Relaxed structures: Fm-3m Ar(111) on F-43m BP(110)

5 cells of Ar(111) on 4 of BP(110), with [1-21] along [1-10]; the film is strained by +1.0% and −1.1% in the plane and +0.1% along its normal. The learned potential PET-MAD placed the film on the substrate, for up to three pairs of terminations. DFT then relaxed up to 6 Å on each side of the interface, with the rest of the substrate held and the rest of the film rigid, and the same atoms of each slab alone.

The interface (Ar35B56P56), relaxed in r2SCAN+rVV10:
147
Lattice="-6.4021 0 0 -3.201 -9.0539 0 0 0 56" pbc="T T F"
P -6.402 -7.967 6.522
P -3.201 -7.967 6.522
P -6.402 -3.44 6.522
P -3.201 -3.44 6.522
B -8.002 -7.024 6.992
B -4.801 -7.024 6.992
B -4.801 -2.498 6.992
B -1.599 -2.498 6.992
B -6.402 -9.05 8.24
B -3.201 -9.05 8.24
B -6.402 -4.523 8.24
B -3.201 -4.523 8.24
P -8.002 -5.627 8.263
P -4.801 -5.627 8.263
P -4.801 -1.1 8.263
P -1.6 -1.1 8.263
P -6.401 -7.926 9.86
P -3.2 -7.926 9.86
B -8.002 -6.792 9.873
B -4.801 -6.792 9.873
P -6.401 -3.399 9.86
P -3.2 -3.399 9.86
B -4.801 -2.265 9.873
B -1.599 -2.265 9.873
P -8.003 -5.659 11.467
P -4.802 -5.659 11.467
B -6.402 -4.527 11.467
B -3.201 -4.527 11.467
P -4.802 -1.132 11.467
P -1.601 -1.132 11.467
B -3.201 0 11.467
B 0 0 11.467
P -6.402 -7.922 13.067
P -3.201 -7.922 13.067
B -8.003 -6.79 13.067
B -4.802 -6.79 13.067
P -6.402 -3.395 13.067
P -3.201 -3.395 13.067
B -4.802 -2.264 13.067
B -1.601 -2.264 13.067
P -8.003 -5.659 14.668
P -4.802 -5.659 14.668
B -6.402 -4.527 14.668
B -3.201 -4.527 14.668
P -4.802 -1.132 14.668
P -1.601 -1.132 14.668
B -3.201 0 14.668
B 0 0 14.668
P -6.402 -7.922 16.268
P -3.201 -7.922 16.268
B -8.003 -6.79 16.268
B -4.802 -6.79 16.268
P -6.402 -3.395 16.268
P -3.201 -3.395 16.268
B -4.802 -2.264 16.268
B -1.601 -2.264 16.268
P -8.003 -5.659 17.869
P -4.802 -5.659 17.869
B -6.402 -4.527 17.869
B -3.201 -4.527 17.869
P -4.802 -1.132 17.869
P -1.601 -1.132 17.869
B -3.201 0 17.869
B 0 0 17.869
P -6.402 -7.922 19.469
P -3.201 -7.922 19.469
B -8.003 -6.79 19.469
B -4.802 -6.79 19.469
P -6.402 -3.395 19.469
P -3.201 -3.395 19.469
B -4.802 -2.264 19.469
B -1.601 -2.264 19.469
P -8.003 -5.659 21.07
P -4.802 -5.659 21.07
B -6.402 -4.527 21.07
B -3.201 -4.527 21.07
P -4.802 -1.132 21.07
P -1.601 -1.132 21.07
B -3.201 0 21.07
B 0 0 21.07
P -6.402 -7.921 22.673
P -3.201 -7.92 22.672
B -8.003 -6.788 22.675
B -4.802 -6.788 22.674
P -6.402 -3.394 22.673
P -3.201 -3.394 22.673
B -4.802 -2.261 22.675
B -1.601 -2.261 22.675
P -8.003 -5.662 24.287
P -4.802 -5.663 24.286
B -6.403 -4.533 24.269
B -3.202 -4.533 24.269
P -4.803 -1.135 24.286
P -1.601 -1.135 24.287
B -6.403 -0.005 24.268
B -3.202 -0.006 24.268
P -6.404 -7.901 25.887
P -3.202 -7.9 25.886
B -8.004 -6.795 25.893
B -4.803 -6.796 25.893
P -6.404 -3.372 25.887
P -3.203 -3.373 25.887
B -4.803 -2.267 25.894
B -1.602 -2.267 25.894
B -6.404 -4.782 27.15
B -3.203 -4.781 27.151
B -6.403 -0.254 27.151
B -3.203 -0.255 27.154
P -8.005 -5.726 27.626
P -4.803 -5.726 27.626
P -4.804 -1.199 27.63
P -1.601 -1.199 27.629
Ar -6.419 -7.718 30.753
Ar -6.413 -3.98 30.769
Ar -3.203 -2.247 31.12
Ar -6.408 -0.361 31.094
Ar -3.236 -5.821 31.176
Ar -7.284 -5.821 33.988
Ar -0.918 -2.219 34.091
Ar -4.114 -0.366 34.09
Ar -4.12 -7.642 34.16
Ar -4.125 -4.001 34.167
Ar -6.207 -7.614 37.124
Ar -3.006 -5.804 37.124
Ar -6.207 -3.993 37.124
Ar -3.006 -2.182 37.124
Ar -6.207 -0.371 37.124
Ar -8.341 -7.614 40.117
Ar -5.14 -5.804 40.117
Ar -1.939 -3.993 40.117
Ar -5.14 -2.182 40.117
Ar -1.939 -0.371 40.117
Ar -4.073 -7.614 43.11
Ar -7.274 -5.804 43.11
Ar -4.073 -3.993 43.11
Ar -0.872 -2.182 43.11
Ar -4.073 -0.371 43.11
Ar -6.208 -7.614 46.245
Ar -3.007 -5.803 46.245
Ar -6.208 -3.992 46.245
Ar -3.007 -2.181 46.245
Ar -6.208 -0.371 46.245
Ar -8.329 -7.61 49.332
Ar -5.128 -5.799 49.332
Ar -1.927 -3.988 49.332
Ar -5.128 -2.177 49.332
Ar -1.927 -0.367 49.332

The strained slab of Fm-3m Ar(111) alone (Ar35), relaxed in r2SCAN+rVV10:
35
Lattice="-6.4021 0 0 -3.201 -9.0539 0 0 0 32" pbc="T T F"
Ar -6.351 -7.69 6.806
Ar -3.149 -5.871 6.793
Ar -6.343 -4.066 6.802
Ar -3.149 -2.253 6.809
Ar -6.358 -0.445 6.805
Ar -4.184 -7.693 9.88
Ar -7.397 -5.881 9.876
Ar -4.186 -4.063 9.878
Ar -0.989 -2.263 9.874
Ar -4.185 -0.441 9.879
Ar -6.153 -7.546 12.999
Ar -2.952 -5.736 12.999
Ar -6.153 -3.925 12.999
Ar -2.952 -2.114 12.999
Ar -6.153 -0.303 12.999
Ar -8.287 -7.546 15.992
Ar -5.086 -5.736 15.992
Ar -1.885 -3.925 15.992
Ar -5.086 -2.114 15.992
Ar -1.885 -0.303 15.992
Ar -4.019 -7.546 18.985
Ar -7.22 -5.736 18.985
Ar -4.019 -3.925 18.985
Ar -0.818 -2.114 18.985
Ar -4.019 -0.303 18.985
Ar -6.155 -7.546 22.12
Ar -2.954 -5.735 22.12
Ar -6.155 -3.924 22.12
Ar -2.954 -2.113 22.12
Ar -6.155 -0.303 22.12
Ar -8.275 -7.542 25.207
Ar -5.074 -5.731 25.207
Ar -1.873 -3.92 25.207
Ar -5.074 -2.109 25.207
Ar -1.873 -0.299 25.207
